Relaxed point defects in Tl4SnI6 (P4/mnc)

Each is one defect in a periodic cell, named by the atoms that it adds and removes. Nearby atoms may have rearranged, and its site needn't be the most stable one. Unless it was free, the lattice is the bulk crystal's, which may come from another functional.

One I vacancy (I35Sn6Tl24, net moment 0.5 μB), relaxed in r2SCAN+rVV10:
65
Lattice="9.1169 -9.1169 0 0 9.1169 10.0619 -18.2338 0 10.0619" pbc="T T T"
Sn 0.004 -0.005 0.34
I 4.561 -4.55 1.923
Tl 7.711 -5.815 2.475
Tl 1.408 -3.281 2.468
I -1.624 -3.22 4.932
I 3.227 -1.646 4.95
I -3.225 1.648 4.941
I 1.656 -5.847 4.998
Sn 4.564 -4.552 5.02
I 7.474 -3.245 5.042
I -5.853 -1.645 5.002
I -0.001 -0.001 6.887
I -9.116 0.006 6.998
Tl -1.358 -5.916 7.536
Tl -7.747 -3.188 7.545
Tl 1.357 -3.179 7.503
Tl -3.171 -1.355 7.493
Tl -5.918 1.353 7.524
Tl 3.164 1.358 7.505
Tl -1.355 3.173 7.504
Tl -5.904 -7.748 7.593
Tl -12.314 -1.374 7.565
Tl 5.909 -1.353 7.581
I -4.554 -4.541 8.105
I -4.558 4.554 8.092
I -1.281 -2.897 10.037
I 2.916 -1.287 10.045
Sn -0.011 -0.001 10.024
I -2.907 1.275 10.03
I -7.832 2.894 10.048
I 1.274 2.926 10.049
I -7.826 -6.232 10.103
I -10.392 -2.928 10.078
I -15.346 -1.288 10.081
I -6.207 -1.273 10.063
Sn -9.103 0.003 10.085
I -12.027 1.295 10.067
I 6.235 1.283 10.099
I -1.294 6.229 10.077
I -4.536 -4.558 12.003
I -4.58 4.549 11.989
Tl -14.919 1.428 12.531
Tl 3.198 1.365 12.548
Tl -3.307 7.679 12.528
Tl -7.735 -3.18 12.59
Tl -3.196 -1.356 12.574
Tl -12.291 -1.347 12.587
Tl -5.937 1.347 12.6
Tl -10.46 3.186 12.603
Tl -1.387 3.194 12.556
Tl -7.769 5.915 12.557
I -0.009 -0.009 13.096
I -9.104 0.008 13.202
I -16.608 3.209 15.002
I -5.858 -1.653 15.134
I -12.369 1.642 15.113
I -3.27 1.652 15.092
I -7.452 3.266 15.129
Sn -13.681 4.556 15.101
Sn -4.556 4.553 15.089
I -10.789 5.841 15.104
I -9.118 0 17.36
Tl -16.881 5.906 17.635
Tl -10.479 3.204 17.663
I -13.684 4.544 18.175
